Relaxed structures: Pnma BaCu2Se2(001) on F-43m CdTe(110)

3 cells of BaCu2Se2(001) on 4 of CdTe(110), with [100] along [1-10]; the film is strained by +4.2% and −2.9% in the plane and −0.1% along its normal. The learned potential PET-MAD placed the film on the substrate, for up to three pairs of terminations. DFT then relaxed up to 6 Å on each side of the interface, with the rest of the substrate held and the rest of the film rigid, and the same atoms of each slab alone.

The interface (30 Ba, 40 Cd, 60 Cu, 60 Se and 40 Te atoms), relaxed in r2SCAN+rVV10:
230
Lattice="9.2304 0 0 0 13.0538 0 0 0 64" pbc="T T F"
Te 4.613 5.041 7.181
Te 9.228 5.041 7.181
Te 4.613 11.568 7.181
Te 9.228 11.568 7.181
Cd 2.304 3.733 7.987
Cd 6.919 3.733 7.987
Cd 2.304 10.26 7.987
Cd 6.919 10.26 7.987
Cd 4.614 6.459 9.601
Cd 9.229 6.459 9.601
Cd 4.614 12.986 9.601
Cd 9.229 12.986 9.601
Te 2.305 1.579 9.729
Te 6.92 1.579 9.729
Te 2.305 8.106 9.729
Te 6.92 8.106 9.729
Cd 2.308 3.264 11.992
Cd 6.923 3.264 11.992
Te 0 4.895 11.992
Te 4.615 4.895 11.992
Cd 2.308 9.79 11.992
Cd 6.923 9.79 11.992
Te 0 11.422 11.992
Te 4.615 11.422 11.992
Cd 0 0 14.299
Cd 4.615 0 14.299
Te 2.308 1.632 14.299
Te 6.923 1.632 14.299
Cd 0 6.527 14.299
Cd 4.615 6.527 14.299
Te 2.308 8.159 14.299
Te 6.923 8.159 14.299
Cd 2.308 3.264 16.607
Cd 6.923 3.264 16.607
Te 0 4.895 16.607
Te 4.615 4.895 16.607
Cd 2.308 9.79 16.607
Cd 6.923 9.79 16.607
Te 0 11.422 16.607
Te 4.615 11.422 16.607
Cd 0 0 18.915
Cd 4.615 0 18.915
Te 2.308 1.632 18.915
Te 6.923 1.632 18.915
Cd 0 6.527 18.915
Cd 4.615 6.527 18.915
Te 2.308 8.159 18.915
Te 6.923 8.159 18.915
Cd 2.308 3.264 21.222
Cd 6.923 3.264 21.222
Te 0 4.895 21.222
Te 4.615 4.895 21.222
Cd 2.308 9.79 21.222
Cd 6.923 9.79 21.222
Te 0 11.422 21.222
Te 4.615 11.422 21.222
Cd 0 0 23.53
Cd 4.615 0 23.53
Te 2.308 1.632 23.53
Te 6.923 1.632 23.53
Cd 0 6.527 23.53
Cd 4.615 6.527 23.53
Te 2.308 8.159 23.53
Te 6.923 8.159 23.53
Cd 2.161 3.429 25.709
Te 4.708 4.702 25.698
Te 4.642 11.313 25.722
Cd 7.07 9.807 25.844
Cd 2.19 9.894 25.764
Cd 7.078 3.065 25.978
Te 9.112 5.023 25.974
Te 9.224 11.596 25.978
Cd 4.9 6.937 27.249
Cd 4.668 0.486 27.321
Te 2.442 8.037 27.851
Te 2.326 1.809 27.988
Cd 9.11 6.885 28.198
Te 6.832 8.506 28.331
Te 6.839 1.725 28.448
Cd 9.2 0.147 28.46
Se 0.226 11.618 30.663
Se 0.176 2.885 30.9
Ba 2.558 4.961 30.861
Se 0.188 7.163 30.888
Ba 2.67 9.397 30.951
Ba 2.681 0.716 31.113
Ba 7.41 9.412 32.24
Ba 7.398 0.791 32.293
Se 4.793 7.127 32.285
Se 4.821 11.486 32.305
Se 4.776 2.866 32.401
Ba 7.419 5.051 32.362
Cu 0.736 11.673 33.085
Cu 0.771 2.918 33.187
Cu 0.803 7.24 33.227
Se 1.758 5.093 33.919
Cu 4.211 5.359 33.894
Se 1.688 9.48 33.883
Cu 4.169 9.764 33.939
Se 1.711 0.743 33.998
Cu 4.175 1.131 34.02
Cu 5.561 3.204 34.649
Cu 5.518 7.526 34.552
Cu 5.536 11.894 34.571
Se 8.004 7.285 34.741
Se 8.015 11.622 34.699
Se 8.02 2.919 34.788
Cu 8.88 5.112 35.537
Cu 8.86 9.457 35.538
Cu 8.853 0.727 35.555
Se 5.074 5.088 36.144
Se 5.068 9.404 36.121
Se 5.091 0.688 36.155
Ba 2.42 2.961 36.219
Ba 2.435 7.293 36.194
Ba 2.421 11.629 36.212
Ba 7.012 2.901 37.813
Ba 7.012 7.252 37.813
Ba 7.012 11.603 37.813
Se 0.408 0.723 37.877
Se 0.408 5.074 37.877
Se 0.408 9.426 37.877
Cu 4.288 0.709 38.459
Cu 4.288 5.06 38.459
Cu 4.288 9.411 38.459
Cu 0.939 2.875 39.218
Se 3.4 2.879 39.224
Cu 0.939 7.226 39.218
Se 3.4 7.23 39.224
Cu 0.939 11.578 39.218
Se 3.4 11.581 39.224
Se 6.253 0.718 40.137
Cu 8.715 0.723 40.143
Se 6.253 5.069 40.137
Cu 8.715 5.074 40.143
Se 6.253 9.42 40.137
Cu 8.715 9.425 40.143
Cu 5.366 2.888 40.902
Cu 5.366 7.239 40.902
Cu 5.366 11.591 40.902
Ba 2.642 0.696 41.549
Se 0.015 2.877 41.482
Ba 2.642 5.047 41.549
Se 0.015 7.228 41.482
Ba 2.642 9.398 41.549
Se 0.015 11.579 41.482
Ba 7.258 0.699 43.181
Se 4.632 2.878 43.249
Ba 7.258 5.051 43.181
Se 4.632 7.229 43.249
Ba 7.258 9.402 43.181
Se 4.632 11.581 43.249
Cu 0.749 2.889 43.829
Cu 0.749 7.241 43.829
Cu 0.749 11.592 43.829
Se 1.636 0.718 44.591
Cu 4.098 0.729 44.587
Se 1.636 5.069 44.591
Cu 4.098 5.08 44.587
Se 1.636 9.42 44.591
Cu 4.098 9.432 44.587
Cu 5.555 2.873 45.512
Se 8.016 2.88 45.507
Cu 5.555 7.225 45.512
Se 8.016 7.231 45.507
Cu 5.555 11.576 45.512
Se 8.016 11.583 45.507
Cu 8.905 0.713 46.272
Cu 8.905 5.064 46.272
Cu 8.905 9.415 46.272
Se 5.021 0.72 46.853
Ba 2.397 2.903 46.918
Se 5.021 5.072 46.853
Ba 2.397 7.255 46.918
Se 5.021 9.423 46.853
Ba 2.397 11.606 46.918
Se 0.408 0.723 48.615
Ba 7.012 2.901 48.551
Se 0.408 5.074 48.615
Ba 7.012 7.252 48.551
Se 0.408 9.426 48.615
Ba 7.012 11.603 48.551
Cu 4.288 0.709 49.197
Cu 4.288 5.06 49.197
Cu 4.288 9.411 49.197
Cu 0.939 2.875 49.956
Se 3.4 2.879 49.962
Cu 0.939 7.226 49.956
Se 3.4 7.23 49.962
Cu 0.939 11.578 49.956
Se 3.4 11.581 49.962
Se 6.253 0.718 50.876
Cu 8.715 0.723 50.881
Se 6.253 5.069 50.876
Cu 8.715 5.074 50.881
Se 6.253 9.42 50.876
Cu 8.715 9.425 50.881
Cu 5.366 2.888 51.64
Cu 5.366 7.239 51.64
Cu 5.366 11.591 51.64
Ba 2.573 0.714 52.188
Se 0.022 2.896 52.219
Ba 2.573 5.065 52.188
Se 0.022 7.248 52.219
Ba 2.573 9.417 52.188
Se 0.022 11.599 52.219
Ba 7.4 0.706 53.902
Ba 7.4 5.058 53.902
Ba 7.4 9.409 53.902
Se 4.547 2.894 53.961
Se 4.547 7.246 53.961
Se 4.547 11.597 53.961
Cu 1.094 2.902 54.467
Cu 1.094 7.253 54.467
Cu 1.094 11.605 54.467
Cu 3.978 0.717 54.981
Cu 3.978 5.068 54.981
Cu 3.978 9.419 54.981
Se 1.581 0.727 55.37
Se 1.581 5.078 55.37
Se 1.581 9.43 55.37
Cu 5.825 2.849 55.811
Cu 5.825 7.2 55.811
Cu 5.825 11.551 55.811
Cu 8.762 0.588 56.663
Cu 8.762 4.939 56.663
Cu 8.762 9.29 56.663
Se 7.794 2.78 56.855
Se 7.794 7.131 56.855
Se 7.794 11.482 56.855

The strained slab of Pnma BaCu2Se2(001) alone (30 Ba, 60 Cu and 60 Se atoms), relaxed in r2SCAN+rVV10:
150
Lattice="9.2304 0 0 0 13.0538 0 0 0 40.32" pbc="T T F"
Se 0.256 2.956 7.127
Se 0.256 7.305 7.128
Se 0.255 11.657 7.125
Ba 2.561 0.761 7.354
Ba 2.563 5.111 7.358
Ba 2.561 9.464 7.354
Ba 7.506 0.802 8.649
Se 4.854 2.856 8.605
Se 4.853 7.213 8.607
Ba 7.507 9.507 8.648
Se 4.852 11.564 8.608
Ba 7.505 5.154 8.65
Cu 0.793 2.973 9.463
Cu 0.793 7.325 9.463
Cu 0.794 11.676 9.46
Se 1.766 0.812 10.286
Cu 4.23 1.166 10.267
Se 1.766 5.165 10.289
Cu 4.228 5.533 10.275
Se 1.766 9.516 10.287
Cu 4.23 9.872 10.267
Cu 5.58 3.271 10.884
Cu 5.583 7.636 10.88
Cu 5.581 11.975 10.886
Se 8.058 2.988 11.08
Se 8.057 7.34 11.08
Se 8.058 11.691 11.079
Cu 8.886 0.809 11.886
Cu 8.886 5.161 11.885
Cu 8.887 9.512 11.885
Se 5.109 0.772 12.457
Ba 2.461 3.005 12.537
Se 5.109 5.119 12.458
Ba 2.46 7.358 12.538
Se 5.109 9.477 12.458
Ba 2.46 11.708 12.537
Ba 7.043 2.962 14.139
Ba 7.043 7.313 14.139
Ba 7.043 11.664 14.139
Se 0.439 0.784 14.203
Se 0.439 5.136 14.203
Se 0.439 9.487 14.203
Cu 4.318 0.77 14.786
Cu 4.318 5.121 14.786
Cu 4.318 9.473 14.786
Cu 0.969 2.936 15.544
Cu 0.969 7.287 15.544
Cu 0.969 11.639 15.544
Se 3.43 2.94 15.55
Se 3.43 7.291 15.55
Se 3.43 11.642 15.55
Se 6.283 0.779 16.464
Cu 8.746 0.784 16.469
Se 6.283 5.13 16.464
Cu 8.746 5.135 16.469
Se 6.283 9.481 16.464
Cu 8.746 9.486 16.469
Cu 5.397 2.949 17.228
Cu 5.397 7.301 17.228
Cu 5.397 11.652 17.228
Se 0.046 2.938 17.808
Se 0.046 7.289 17.808
Se 0.046 11.64 17.808
Ba 2.673 0.757 17.875
Ba 2.673 5.108 17.875
Ba 2.673 9.46 17.875
Ba 7.288 0.76 19.508
Ba 7.288 5.112 19.508
Ba 7.288 9.463 19.508
Se 4.662 2.939 19.575
Se 4.662 7.291 19.575
Se 4.662 11.642 19.575
Cu 0.78 2.951 20.156
Cu 0.78 7.302 20.156
Cu 0.78 11.653 20.156
Se 1.667 0.779 20.918
Cu 4.128 0.79 20.913
Se 1.667 5.13 20.918
Cu 4.128 5.142 20.913
Se 1.667 9.481 20.918
Cu 4.128 9.493 20.913
Cu 5.586 2.935 21.838
Se 8.046 2.941 21.834
Cu 5.586 7.286 21.838
Se 8.046 7.293 21.834
Cu 5.586 11.637 21.838
Se 8.046 11.644 21.834
Cu 8.935 0.774 22.599
Cu 8.935 5.125 22.599
Cu 8.935 9.476 22.599
Se 5.051 0.781 23.179
Ba 2.428 2.965 23.244
Se 5.051 5.133 23.179
Ba 2.428 7.316 23.244
Se 5.051 9.484 23.179
Ba 2.428 11.667 23.244
Se 0.439 0.784 24.942
Ba 7.043 2.962 24.878
Se 0.439 5.136 24.942
Ba 7.043 7.313 24.878
Se 0.439 9.487 24.942
Ba 7.043 11.664 24.878
Cu 4.318 0.77 25.524
Cu 4.318 5.121 25.524
Cu 4.318 9.473 25.524
Cu 0.969 2.936 26.282
Se 3.43 2.94 26.288
Cu 0.969 7.287 26.282
Se 3.43 7.291 26.288
Cu 0.969 11.639 26.282
Se 3.43 11.642 26.288
Se 6.283 0.779 27.202
Cu 8.746 0.784 27.208
Se 6.283 5.13 27.202
Cu 8.746 5.135 27.208
Se 6.283 9.481 27.202
Cu 8.746 9.486 27.208
Cu 5.397 2.949 27.966
Cu 5.397 7.301 27.966
Cu 5.397 11.652 27.966
Ba 2.603 0.775 28.514
Se 0.052 2.958 28.546
Ba 2.603 5.126 28.514
Se 0.052 7.309 28.546
Ba 2.603 9.478 28.514
Se 0.052 11.66 28.546
Ba 7.431 0.767 30.228
Ba 7.431 5.119 30.228
Ba 7.431 9.47 30.228
Se 4.577 2.956 30.287
Se 4.577 7.307 30.287
Se 4.577 11.658 30.287
Cu 1.125 2.963 30.794
Cu 1.125 7.315 30.794
Cu 1.125 11.666 30.794
Cu 4.008 0.778 31.308
Cu 4.008 5.129 31.308
Cu 4.008 9.48 31.308
Se 1.612 0.788 31.696
Se 1.612 5.139 31.696
Se 1.612 9.491 31.696
Cu 5.855 2.91 32.138
Cu 5.855 7.261 32.138
Cu 5.855 11.612 32.138
Cu 8.793 0.649 32.99
Cu 8.793 5 32.99
Cu 8.793 9.352 32.99
Se 7.825 2.841 33.181
Se 7.825 7.192 33.181
Se 7.825 11.544 33.181
